Relaxed structures from a DFT study of interstitial H in amorphous Ga-Zn oxide (Ga:Zn = 5:1)

They can include metastable forms and reference structures, such as a clean host or a free molecule. Learned potentials proposed many of the starting structures, and made any amorphous part.

A periodic cell (Ga60HO102Zn12, charge +1), relaxed in r2SCAN:
175
Lattice="12.78 0 0 0 12.78 0 0 0 12.78" pbc="T T T"
Zn 9.491 3.887 0.198
O 12.11 5.4 0.27
Ga 0.985 6.17 0.35
Ga 9.955 8.702 0.267
O 1.818 4.527 0.473
O 6.729 5.22 0.472
O 10.783 10.393 0.619
O 5.01 2.275 0.713
Ga 7.194 9.26 0.658
O 8.249 2.418 0.818
O 8.349 7.794 0.783
O 10.993 2.696 0.879
Ga 0.086 3.434 0.915
O 0.701 9.505 0.941
O 2.27 12.543 0.938
Zn 4.895 4.267 1.2
Ga 0.545 0.128 1.396
Ga 8.028 12.348 1.391
Zn 4.05 0.534 1.496
Ga 7.957 6.153 1.469
Ga 6.606 2.225 1.642
O 9.544 5.281 1.558
Ga 4.574 7.533 1.589
O 10.976 8.22 1.811
O 7.8 10.588 1.858
O 0.771 1.887 2.091
O 1.28 6.759 2.07
O 6.125 8.376 2.073
O 9.514 0.253 2.209
Ga 9.694 2.127 2.227
O 4.289 5.855 2.16
O 6.693 0.511 2.279
Zn 10.847 6.409 2.321
Ga 1.488 8.601 2.291
Ga 11.704 9.962 2.261
O 3.327 8.701 2.371
O 12.351 11.874 2.575
O 12.701 4.33 2.656
O 5.992 3.501 2.808
O 4.497 11.957 2.932
O 3.752 1.825 3.194
O 7.265 6.185 3.191
Ga 1.413 5.341 3.264
O 8.698 3.28 3.429
Ga 1.99 1.797 3.534
O 0.274 9.197 3.509
Ga 8.548 10.417 3.53
O 10.35 10.621 3.515
Ga 10.839 12.499 3.533
O 11.002 1.703 3.603
Ga 6.746 7.917 3.832
Ga 12.232 2.988 3.897
Ga 7.129 4.493 3.918
Ga 5.924 12.703 3.944
O 2.816 4.362 3.965
Zn 4.268 5.727 4.097
O 8.448 8.677 4.111
Ga 3.795 8.87 4.187
O 10.752 6.588 4.305
Ga 3.284 11.899 4.301
O 1.756 0.159 4.448
Ga 4.791 2.788 4.397
O 7.453 11.651 4.449
O 5.507 9.302 4.573
O 2.666 10.207 4.726
O 6.281 1.633 4.802
O 0.991 2.662 4.824
O 3.289 7.218 4.839
O 5.463 4.478 5.013
O 0.852 5.606 5.008
Ga 9.43 3.556 5.08
Ga 9.885 8.003 5.106
Ga 0.896 9.737 5.143
O 11.212 3.911 5.224
Ga 11.866 5.627 5.39
O 10.41 12.466 5.401
O 8.144 4.805 5.536
O 4.552 12.559 5.474
O 6.335 7.228 5.554
Ga 2.041 4.049 5.713
O 0.104 11.169 5.885
O 3.614 2.63 6.027
O 11.238 8.916 5.982
Ga 0.816 0.045 6.121
O 9.009 2.166 6.191
O 1.154 8.255 6.265
Ga 7.576 11.431 6.265
Ga 7.198 1.676 6.419
Zn 10.953 10.844 6.428
Ga 7.522 6.229 6.538
Ga 5.671 8.837 6.453
Ga 10.423 1.022 6.611
O 8.963 10.31 6.608
Ga 2.69 7.13 6.673
O 8.976 7.406 6.654
Ga 3.869 0.927 6.768
O 12.311 1.275 6.837
Zn 5.082 4.455 6.966
O 3.18 5.253 6.995
O 6.09 10.592 6.974
O 11.801 6.241 7.124
Ga 12.349 8.008 7.147
O 4.01 8.414 7.163
O 2.239 0.104 7.281
O 7.23 0.088 7.324
O 1.018 4.021 7.294
O 6.169 2.792 7.409
Ga 8.534 8.905 7.703
O 6.333 5.726 7.889
O 6.798 8.39 8.021
Ga 0.012 2.623 8.058
O 11.74 11.346 8.317
O 4.531 0.336 8.412
O 9.895 0.869 8.364
O 11.196 3.541 8.485
Ga 5.78 11.694 8.465
Ga 2.482 4.056 8.557
Ga 11.191 5.359 8.618
O 2.092 7.468 8.644
O 1.861 10.319 8.664
Ga 3.307 9.077 8.765
O 12.182 8.529 8.879
Ga 2.879 12.002 8.893
O 1.572 2.439 9.064
O 4.482 3.795 9.149
O 9.665 6.317 9.099
Ga 5.977 7.14 9.052
Ga 6.325 2.946 9.201
Ga 0.117 10.225 9.167
O 4.285 10.698 9.224
Zn 9.652 2.592 9.311
O 9.208 9.396 9.304
O 8.03 3.74 9.384
Ga 11.06 12.672 9.36
Zn 10.498 8.098 9.812
O 4.569 8.035 9.88
H 4.454 4.3 9.989
Ga 1.233 6.583 9.972
O 6.97 11.429 9.981
O 12.224 1.113 10.091
Ga 8.424 5.373 10.104
O 12.265 5.892 10.056
O 2.188 4.996 10.155
O 2.049 12.602 10.431
O 6.855 6.353 10.522
Ga 8.635 10.664 10.53
Ga 1.336 1.538 10.681
O 6.375 1.896 10.666
O 10.195 11.735 10.741
O 12.762 10.287 11.052
O 9.784 2.032 11.177
O 2.895 2.302 11.445
O 9.636 5.001 11.44
Ga 4.505 8.961 11.494
Zn 4.704 1.714 11.617
Ga 11.161 5.998 11.622
Zn 8.003 1.555 11.686
Ga 2.735 4.072 11.721
O 1.293 7.354 11.718
O 10.817 7.789 11.668
O 2.89 9.812 11.669
Ga 6.151 11.707 11.662
Ga 11.45 1.686 11.869
O 4.487 4.629 11.853
Ga 5.72 5.964 11.949
O 0.263 2.641 11.981
Ga 1.177 9.232 12.012
Ga 11.477 11.3 12.032
Zn 2.847 11.806 12.025
O 8.535 9.715 12.067
O 4.653 12.573 12.15
O 5.836 9.957 12.295
O 7.65 12.53 12.397
O 4.715 7.436 12.533
O 12.152 0.102 12.676

A periodic cell (Ga60HO102Zn12, charge +1), relaxed in HSE06:
175
Lattice="12.78 0 0 0 12.78 0 0 0 12.78" pbc="T T T"
Zn 9.502 3.904 0.221
O 12.117 5.382 0.242
Ga 0.98 6.16 0.346
Ga 9.954 8.705 0.265
O 1.817 4.525 0.455
O 6.72 5.24 0.471
O 10.8 10.383 0.606
O 5.018 2.275 0.721
Ga 7.194 9.271 0.664
O 8.247 2.423 0.822
O 8.344 7.809 0.788
O 10.989 2.696 0.879
Ga 0.087 3.427 0.906
O 0.709 9.491 0.937
O 2.265 12.546 0.934
Zn 4.909 4.272 1.202
Ga 0.543 0.127 1.394
Ga 8.025 12.352 1.396
Zn 4.038 0.543 1.503
Ga 7.94 6.17 1.467
O 9.528 5.308 1.563
Ga 4.579 7.534 1.589
Ga 6.609 2.222 1.651
O 10.97 8.233 1.811
O 7.799 10.595 1.862
O 0.773 1.877 2.093
O 1.275 6.749 2.064
O 6.124 8.379 2.079
O 9.51 0.256 2.211
Ga 9.693 2.124 2.224
O 4.299 5.86 2.16
O 6.7 0.515 2.291
Ga 1.483 8.589 2.287
Ga 11.702 9.968 2.259
Zn 10.8 6.444 2.357
O 3.321 8.68 2.378
O 12.705 4.314 2.642
O 12.349 11.874 2.573
O 5.999 3.498 2.813
O 4.495 11.973 2.939
O 3.742 1.838 3.203
O 7.256 6.191 3.19
Ga 1.394 5.334 3.259
O 8.699 3.282 3.423
Ga 1.983 1.794 3.539
O 0.281 9.203 3.504
Ga 8.548 10.418 3.53
O 10.344 10.631 3.502
Ga 10.839 12.502 3.527
O 11.003 1.703 3.594
Ga 6.748 7.925 3.836
Ga 12.227 2.989 3.889
Ga 7.123 4.5 3.915
Ga 5.925 12.7 3.947
O 2.799 4.373 3.965
Zn 4.255 5.72 4.094
O 8.447 8.684 4.12
Ga 3.79 8.864 4.187
O 10.735 6.598 4.329
Ga 3.284 11.899 4.304
Ga 4.793 2.778 4.408
O 1.762 0.162 4.462
O 7.448 11.641 4.454
O 5.498 9.292 4.578
O 2.667 10.206 4.713
O 6.276 1.623 4.812
O 0.986 2.672 4.814
O 3.298 7.22 4.853
O 5.458 4.471 5.008
O 0.83 5.601 4.996
Ga 9.419 3.552 5.073
Ga 9.871 8.009 5.131
Ga 0.903 9.732 5.139
O 11.197 3.916 5.204
Ga 11.854 5.625 5.392
O 10.432 12.467 5.398
O 8.139 4.806 5.529
O 4.55 12.555 5.474
O 6.344 7.237 5.554
Ga 2.037 4.056 5.703
O 0.12 11.158 5.894
O 3.618 2.622 6.029
O 11.233 8.914 5.988
Ga 0.82 0.035 6.13
O 9.011 2.157 6.177
O 1.153 8.252 6.264
Ga 7.574 11.423 6.266
Ga 7.201 1.67 6.422
Zn 10.961 10.843 6.433
Ga 7.516 6.228 6.535
Ga 5.666 8.834 6.454
Ga 10.43 1.022 6.604
O 8.957 10.307 6.617
Ga 2.695 7.133 6.679
O 8.963 7.407 6.668
Ga 3.866 0.917 6.764
O 12.318 1.277 6.83
Zn 5.081 4.449 6.964
O 3.172 5.254 6.996
O 6.097 10.583 6.982
O 11.799 6.243 7.122
Ga 12.349 8.008 7.142
O 4.009 8.416 7.169
O 2.241 0.102 7.286
O 7.236 0.082 7.317
O 1.029 4.018 7.283
O 6.186 2.792 7.414
Ga 8.519 8.908 7.71
O 6.327 5.733 7.881
Ga 0.016 2.632 8.037
O 6.79 8.387 8.02
O 11.747 11.35 8.322
O 4.534 0.32 8.399
O 9.914 0.876 8.355
O 11.212 3.549 8.484
Ga 5.779 11.683 8.468
Ga 2.481 4.057 8.552
Ga 11.201 5.363 8.619
O 2.095 7.473 8.651
O 1.865 10.319 8.675
Ga 3.309 9.078 8.767
O 12.175 8.542 8.865
Ga 2.884 11.998 8.893
O 1.555 2.452 9.062
O 4.482 3.796 9.142
O 9.677 6.307 9.11
Ga 5.979 7.139 9.053
Ga 6.336 2.954 9.202
Ga 0.121 10.226 9.167
O 4.284 10.695 9.22
Zn 9.669 2.596 9.316
O 9.191 9.383 9.313
O 8.039 3.745 9.383
Ga 11.059 12.672 9.36
Zn 10.501 8.098 9.81
O 4.576 8.039 9.884
H 4.451 4.295 9.98
Ga 1.242 6.583 9.977
O 6.97 11.427 9.986
O 12.228 1.089 10.11
O 2.189 4.996 10.145
Ga 8.43 5.371 10.109
O 12.27 5.905 10.051
O 2.063 12.612 10.425
O 6.853 6.341 10.516
Ga 8.635 10.658 10.532
Ga 1.338 1.54 10.672
O 6.38 1.916 10.668
O 10.2 11.719 10.731
O 12.771 10.282 11.05
O 9.793 2.011 11.171
O 2.898 2.311 11.424
O 9.638 4.996 11.444
Ga 4.508 8.962 11.497
Zn 4.709 1.716 11.623
Ga 11.161 5.995 11.614
Zn 8.008 1.558 11.693
Ga 2.74 4.074 11.711
O 1.292 7.351 11.72
O 10.799 7.778 11.668
O 2.895 9.808 11.675
Ga 6.157 11.706 11.666
O 4.486 4.637 11.843
Ga 11.453 1.673 11.869
Ga 5.714 5.968 11.942
O 0.266 2.619 11.989
Ga 1.184 9.229 12.011
Ga 11.482 11.296 12.023
Zn 2.856 11.811 12.022
O 8.536 9.725 12.076
O 4.661 12.573 12.141
O 5.841 9.956 12.291
O 7.644 12.533 12.408
O 4.724 7.441 12.536
O 12.141 0.094 12.686

A periodic cell (Ga60HO102Zn12, charge -1), relaxed in r2SCAN:
175
Lattice="12.78 0 0 0 12.78 0 0 0 12.78" pbc="T T T"
O 12.108 0.019 0.052
Zn 9.537 3.845 0.094
O 6.75 5.151 0.314
Ga 0.992 6.127 0.343
Ga 9.95 8.715 0.261
O 12.026 5.645 0.377
O 1.643 4.408 0.493
O 4.996 1.969 0.646
Ga 7.19 9.232 0.616
O 10.791 10.388 0.623
O 8.252 2.403 0.814
O 8.367 7.778 0.756
O 11.01 2.66 0.913
O 0.69 9.441 0.876
O 2.283 12.463 0.907
Ga 0.128 3.265 1.002
Ga 7.95 6.096 1.319
Zn 4.986 4.466 1.391
Ga 8.031 12.349 1.383
Ga 0.58 0.038 1.467
Zn 4.001 0.517 1.509
Ga 6.562 2.161 1.538
O 9.509 5.191 1.51
Ga 4.583 7.544 1.469
O 10.922 8.216 1.829
O 7.793 10.587 1.83
O 1.369 6.734 2.038
O 6.114 8.415 2.007
O 0.827 1.814 2.132
O 9.55 0.24 2.174
Ga 9.665 2.123 2.231
Zn 10.871 6.343 2.163
Ga 1.522 8.586 2.237
O 3.354 8.807 2.187
Ga 11.676 9.928 2.273
O 6.796 0.542 2.377
O 4.397 6.017 2.365
O 5.999 3.453 2.726
O 12.678 4.271 2.676
O 12.374 11.82 2.666
O 4.535 11.982 2.937
O 7.283 6.154 3.061
O 3.761 1.804 3.2
Ga 1.407 5.322 3.23
O 8.694 3.235 3.448
O 0.286 9.165 3.454
Ga 8.504 10.399 3.515
O 10.313 10.613 3.516
Ga 10.819 12.482 3.543
O 11 1.685 3.626
Ga 2.017 1.895 3.605
Ga 6.722 7.87 3.724
Ga 7.142 4.487 3.838
O 2.804 4.33 3.885
Ga 12.201 2.985 3.974
Ga 3.837 8.987 4.005
Ga 5.956 12.735 3.983
O 8.407 8.654 4.065
O 10.735 6.565 4.209
Zn 4.231 5.812 4.29
Ga 3.288 11.968 4.279
Ga 4.815 2.781 4.368
O 1.76 0.221 4.458
O 5.533 9.323 4.525
O 7.45 11.639 4.465
O 3.151 7.402 4.626
O 2.652 10.272 4.594
O 6.274 1.655 4.915
O 0.979 2.715 4.892
O 5.501 4.44 4.944
O 0.821 5.609 4.967
Ga 9.858 7.968 5.027
Ga 9.384 3.535 5.113
Ga 0.908 9.776 5.063
O 11.174 3.91 5.276
Ga 11.829 5.648 5.33
O 8.151 4.844 5.444
O 6.226 7.153 5.403
O 10.322 12.452 5.415
O 4.552 12.549 5.49
Ga 2.092 4.151 5.714
O 0.071 11.186 5.819
O 11.208 8.899 5.896
O 3.636 2.621 5.959
Ga 0.784 0.057 6.103
O 1.123 8.328 6.221
O 8.93 2.189 6.27
Ga 7.584 11.429 6.276
Ga 7.458 6.243 6.442
Ga 5.644 8.781 6.402
Zn 10.918 10.809 6.396
O 3.284 5.448 6.512
Ga 2.667 7.226 6.478
Ga 10.331 1.006 6.629
Ga 7.091 1.752 6.609
O 8.933 7.391 6.564
O 8.944 10.277 6.618
O 12.232 1.302 6.739
Ga 3.842 0.938 6.759
Zn 4.981 4.395 6.902
O 3.934 8.504 7.029
O 6.15 10.513 7.001
O 11.842 6.251 7.073
Ga 12.326 8.034 7.086
O 2.194 0.142 7.275
O 7.183 0.074 7.345
O 1.167 4.04 7.356
O 6.089 2.864 7.657
O 6.335 5.602 7.723
Ga 8.414 8.843 7.667
Ga 12.711 2.721 7.849
O 6.726 8.155 7.908
O 11.735 11.364 8.272
O 4.487 0.287 8.383
O 9.903 0.922 8.414
O 11.181 3.608 8.417
Ga 5.763 11.659 8.445
H 3.852 3.392 8.456
Ga 11.245 5.424 8.61
O 2.101 7.436 8.595
O 1.873 10.302 8.596
Ga 3.329 9.02 8.716
Ga 2.391 3.686 8.802
O 12.167 8.592 8.798
Ga 2.88 11.963 8.873
O 1.192 2.303 9.113
O 9.79 6.451 9.066
Ga 5.959 6.807 9.109
Ga 0.141 10.254 9.125
O 9.123 9.374 9.246
O 4.284 10.654 9.179
Zn 9.694 2.671 9.376
Ga 6.422 3.5 9.389
O 8.227 3.958 9.375
Ga 10.99 12.608 9.371
O 4.592 7.981 9.78
Zn 10.519 8.202 9.758
Ga 1.362 6.495 9.943
O 6.981 11.413 9.948
O 5.384 4.965 9.98
O 12.345 5.911 10.043
O 2.174 4.865 10.241
Ga 8.552 5.599 10.155
O 12.13 0.839 10.339
O 1.995 12.511 10.407
Ga 8.601 10.605 10.5
O 7.145 6.696 10.586
Ga 1.219 1.401 10.719
O 6.399 2.167 10.671
O 10.168 11.639 10.744
O 0.007 10.263 11.017
O 9.771 2.088 11.249
O 2.891 2.274 11.208
O 9.787 5.055 11.408
Ga 4.55 8.841 11.415
Zn 4.72 1.667 11.497
Ga 11.247 6.123 11.596
O 10.843 7.904 11.616
O 2.921 9.722 11.609
Ga 6.147 11.647 11.619
Zn 7.94 1.599 11.663
Ga 5.655 5.686 11.7
O 1.357 7.283 11.695
Ga 2.735 3.966 11.818
O 4.61 12.508 11.816
Ga 11.405 1.581 11.976
Ga 1.204 9.166 11.958
Ga 11.507 11.261 12.017
Zn 2.862 11.708 11.978
O 0.261 2.49 12.051
O 8.525 9.742 12.08
O 5.819 9.912 12.257
O 4.256 4.66 12.439
O 4.789 7.322 12.436
O 7.569 12.571 12.408

A periodic cell (Ga60HO102Zn12, charge -1), relaxed in HSE06:
175
Lattice="12.78 0 0 0 12.78 0 0 0 12.78" pbc="T T T"
O 12.102 0.009 0.049
Zn 9.554 3.861 0.111
O 6.739 5.169 0.314
Ga 0.975 6.131 0.347
Ga 9.943 8.726 0.256
O 12.006 5.699 0.383
O 1.613 4.41 0.461
Ga 7.189 9.245 0.622
O 10.81 10.383 0.608
O 5.008 1.967 0.658
O 8.357 7.791 0.75
O 8.252 2.408 0.816
O 11.014 2.661 0.908
O 0.698 9.422 0.87
O 2.283 12.457 0.905
Ga 0.143 3.232 1.004
Ga 7.934 6.113 1.315
Zn 4.99 4.472 1.385
Ga 8.03 12.354 1.388
Ga 0.579 0.025 1.455
Zn 3.992 0.528 1.52
O 9.491 5.213 1.51
Ga 4.589 7.549 1.469
Ga 6.569 2.161 1.553
O 10.899 8.238 1.833
O 7.793 10.594 1.836
O 1.369 6.725 2.042
O 6.113 8.421 2.013
O 0.838 1.793 2.127
O 9.547 0.246 2.174
Ga 9.666 2.124 2.226
Zn 10.85 6.367 2.163
Ga 1.518 8.577 2.233
O 3.349 8.791 2.197
Ga 11.668 9.935 2.271
O 6.803 0.544 2.387
O 4.405 6.023 2.36
O 6.003 3.455 2.728
O 12.689 4.249 2.663
O 12.369 11.822 2.658
O 4.533 12.001 2.95
O 7.276 6.162 3.059
O 3.748 1.822 3.208
Ga 1.39 5.314 3.231
O 8.693 3.236 3.441
O 0.293 9.176 3.446
Ga 8.503 10.403 3.518
O 10.306 10.627 3.505
Ga 10.819 12.489 3.534
O 11.005 1.688 3.611
Ga 2.006 1.876 3.613
Ga 6.724 7.876 3.727
Ga 7.134 4.495 3.833
O 2.794 4.347 3.893
Ga 12.194 2.99 3.974
Ga 3.834 8.979 4.008
Ga 5.958 12.737 3.988
O 8.406 8.662 4.072
O 10.728 6.572 4.217
Zn 4.218 5.804 4.277
Ga 3.293 11.962 4.292
Ga 4.81 2.775 4.383
O 1.766 0.214 4.477
O 5.524 9.314 4.531
O 7.444 11.634 4.471
O 3.159 7.4 4.639
O 2.655 10.268 4.591
O 6.268 1.65 4.923
O 0.975 2.72 4.878
O 5.493 4.436 4.94
O 0.797 5.595 4.959
Ga 9.848 7.967 5.036
Ga 9.368 3.532 5.106
Ga 0.915 9.769 5.059
O 11.156 3.914 5.259
Ga 11.813 5.646 5.332
O 8.142 4.843 5.436
O 6.233 7.16 5.402
O 10.346 12.458 5.41
O 4.551 12.549 5.495
Ga 2.085 4.157 5.71
O 0.086 11.172 5.827
O 11.2 8.894 5.896
O 3.636 2.612 5.965
Ga 0.787 0.043 6.116
O 1.121 8.319 6.216
O 8.931 2.181 6.258
Ga 7.577 11.424 6.28
Ga 7.452 6.242 6.438
Ga 5.639 8.777 6.403
Zn 10.921 10.807 6.392
O 3.266 5.447 6.525
Ga 2.672 7.227 6.483
Ga 10.339 1.009 6.621
Ga 7.091 1.748 6.613
O 8.922 7.392 6.567
O 8.938 10.278 6.622
O 12.242 1.301 6.737
Ga 3.838 0.931 6.761
Zn 4.981 4.398 6.902
O 3.933 8.503 7.035
O 6.154 10.506 7.009
O 11.839 6.25 7.071
Ga 12.324 8.032 7.077
O 2.195 0.137 7.283
O 7.186 0.071 7.341
O 1.17 4.022 7.349
O 6.101 2.866 7.661
O 6.332 5.61 7.719
Ga 8.402 8.847 7.663
Ga 12.715 2.714 7.851
O 6.721 8.153 7.902
O 11.743 11.365 8.273
O 4.489 0.273 8.375
O 9.923 0.926 8.404
O 11.198 3.613 8.421
H 3.855 3.376 8.467
Ga 5.762 11.651 8.45
Ga 11.259 5.425 8.614
O 2.103 7.446 8.611
O 1.877 10.301 8.607
Ga 3.331 9.018 8.719
Ga 2.389 3.685 8.796
O 12.158 8.601 8.78
Ga 2.884 11.959 8.874
O 1.188 2.31 9.119
O 9.802 6.438 9.071
Ga 5.967 6.808 9.11
Ga 0.144 10.251 9.121
O 9.105 9.366 9.245
O 4.283 10.65 9.176
Zn 9.707 2.674 9.378
Ga 6.429 3.499 9.391
O 8.231 3.957 9.376
Ga 10.995 12.607 9.367
Zn 10.514 8.2 9.743
O 4.603 7.985 9.783
O 5.397 4.968 9.98
O 12.349 5.923 10.048
Ga 1.367 6.498 9.952
O 6.983 11.411 9.952
O 2.174 4.867 10.229
Ga 8.56 5.593 10.153
O 12.14 0.822 10.341
O 2.012 12.518 10.406
Ga 8.602 10.599 10.497
O 7.154 6.686 10.577
Ga 1.23 1.399 10.716
O 6.405 2.178 10.676
O 10.175 11.625 10.727
O 0.018 10.256 11.012
O 9.781 2.069 11.242
O 2.894 2.283 11.208
O 9.795 5.05 11.405
Ga 4.556 8.841 11.415
Zn 4.727 1.67 11.509
Ga 11.238 6.137 11.592
O 10.813 7.908 11.606
O 2.928 9.717 11.615
Ga 6.157 11.647 11.623
Zn 7.946 1.602 11.671
Ga 5.647 5.688 11.698
O 1.357 7.28 11.7
Ga 2.73 3.974 11.808
O 4.624 12.508 11.812
Ga 11.41 1.57 11.969
Ga 1.214 9.162 11.956
Ga 11.514 11.257 12.002
Zn 2.879 11.71 11.977
O 0.268 2.461 12.058
O 8.524 9.761 12.088
O 5.825 9.912 12.254
O 4.245 4.667 12.436
O 4.791 7.328 12.439
O 7.566 12.575 12.417

A periodic cell (Ga60O102Zn12), relaxed in r2SCAN:
174
Lattice="12.78 0 0 0 12.78 0 0 0 12.78" pbc="T T T"
Zn 9.547 3.926 0.189
O 6.753 5.14 0.333
Ga 9.938 8.755 0.258
O 1.625 4.451 0.398
O 11.995 5.716 0.435
Ga 0.967 6.162 0.399
Ga 7.192 9.26 0.635
O 10.819 10.422 0.603
O 5.041 2.095 0.718
O 8.348 7.796 0.723
O 8.294 2.437 0.808
O 11.059 2.69 0.834
O 0.718 9.456 0.921
O 2.317 12.447 0.888
Ga 0.179 3.264 0.95
Ga 0.587 0.028 1.324
Ga 7.915 6.134 1.343
Zn 4.963 4.377 1.351
Ga 8.039 12.353 1.397
Zn 4.046 0.534 1.483
Ga 4.611 7.527 1.519
Ga 6.629 2.206 1.606
O 9.487 5.253 1.584
O 10.89 8.271 1.84
O 7.813 10.594 1.852
O 0.847 1.775 2.016
O 6.125 8.43 2.047
O 9.575 0.249 2.136
O 1.364 6.727 2.104
Ga 9.707 2.125 2.193
Zn 10.861 6.408 2.203
O 4.365 5.958 2.336
Ga 1.519 8.586 2.287
Ga 11.692 9.956 2.261
O 6.812 0.56 2.395
O 3.353 8.694 2.362
O 12.364 11.852 2.543
O 12.77 4.237 2.653
O 5.995 3.477 2.788
O 4.534 12.005 2.936
O 7.242 6.181 3.087
O 3.728 1.838 3.199
Ga 1.441 5.309 3.288
O 8.69 3.217 3.422
Ga 1.97 1.729 3.523
O 0.272 9.177 3.481
Ga 8.531 10.423 3.538
O 10.339 10.64 3.513
Ga 10.844 12.502 3.502
O 11.03 1.695 3.559
Ga 6.73 7.909 3.77
Ga 7.141 4.508 3.858
Ga 12.199 3.006 3.951
O 2.844 4.36 4.033
Ga 5.94 12.754 3.994
O 8.424 8.677 4.093
Zn 4.297 5.779 4.23
O 10.774 6.579 4.248
Ga 3.785 8.827 4.192
Ga 3.305 11.86 4.288
O 1.761 0.109 4.438
Ga 4.745 2.804 4.399
O 7.436 11.646 4.475
O 5.484 9.292 4.59
O 2.647 10.182 4.689
O 0.974 2.594 4.811
O 6.212 1.675 4.947
O 3.204 7.208 4.894
O 5.475 4.445 5.012
O 0.814 5.537 5.011
Ga 9.875 7.977 5.048
Ga 9.368 3.514 5.088
Ga 0.873 9.733 5.117
O 11.152 3.895 5.237
O 8.155 4.843 5.446
Ga 11.826 5.615 5.388
O 10.354 12.489 5.373
O 6.276 7.166 5.451
O 4.537 12.523 5.494
Ga 1.984 3.977 5.721
O 0.051 11.169 5.822
O 11.212 8.919 5.922
O 3.576 2.619 6.045
Ga 0.77 0.036 6.1
O 8.902 2.19 6.267
O 1.106 8.271 6.264
Ga 7.562 11.44 6.285
Zn 10.909 10.842 6.392
Ga 7.509 6.249 6.47
Ga 5.667 8.769 6.464
Ga 10.339 1.024 6.606
Ga 7.058 1.765 6.626
O 8.961 7.414 6.6
O 8.946 10.312 6.624
Ga 2.634 7.171 6.717
Ga 3.811 0.904 6.758
O 12.246 1.251 6.814
Zn 5.041 4.404 6.938
O 6.15 10.513 7.037
O 3.119 5.178 7.094
O 11.806 6.244 7.116
Ga 12.287 8.024 7.117
O 3.965 8.453 7.122
O 0.828 3.966 7.239
O 2.179 0.096 7.27
O 7.147 0.086 7.353
O 6.039 2.857 7.705
O 6.363 5.624 7.742
Ga 8.433 8.881 7.687
O 6.756 8.177 7.968
Ga 12.706 2.483 8.172
O 11.771 11.351 8.286
O 4.476 0.299 8.388
O 9.854 0.873 8.368
O 11.202 3.562 8.54
Ga 2.181 4.18 8.502
Ga 5.785 11.7 8.465
O 2.098 7.46 8.639
O 1.907 10.298 8.637
Ga 11.26 5.373 8.652
O 12.194 8.561 8.844
Ga 3.387 9.071 8.781
Ga 2.888 11.978 8.874
O 1.619 2.464 9.018
O 9.811 6.427 9.108
Ga 5.971 6.824 9.126
Ga 0.162 10.234 9.134
O 4.317 10.694 9.24
Zn 9.646 2.634 9.32
O 9.155 9.419 9.258
Ga 11.065 12.679 9.31
Ga 6.428 3.492 9.427
O 8.224 3.956 9.367
O 4.606 7.99 9.831
Zn 10.508 8.198 9.768
O 12.261 1.198 9.884
O 5.352 4.935 9.975
Ga 1.308 6.605 10.022
O 7.003 11.463 9.968
O 12.353 5.9 10.099
O 2.238 4.992 10.15
Ga 8.563 5.575 10.177
O 2.016 12.578 10.397
Ga 8.645 10.675 10.499
Ga 1.416 1.54 10.644
O 7.136 6.655 10.61
O 6.455 2.162 10.702
O 10.241 11.717 10.695
O 0.045 10.265 11.024
O 9.82 1.97 11.15
O 2.986 2.313 11.347
O 9.788 5.037 11.445
Ga 4.581 8.866 11.462
Zn 4.805 1.724 11.58
Ga 11.225 6.142 11.635
O 10.83 7.921 11.627
O 2.952 9.756 11.626
Ga 6.171 11.684 11.64
Zn 8.009 1.599 11.684
Ga 2.761 4.053 11.733
Ga 5.675 5.707 11.708
Ga 11.474 1.673 11.839
O 1.359 7.332 11.757
O 0.319 2.541 11.938
Zn 2.902 11.753 11.95
Ga 1.24 9.218 12.003
Ga 11.514 11.256 11.979
O 4.656 12.568 11.954
O 8.549 9.803 12.081
O 5.841 9.954 12.281
O 4.228 4.772 12.429
O 7.601 12.589 12.424
O 4.846 7.365 12.486
O 12.213 0.07 12.575
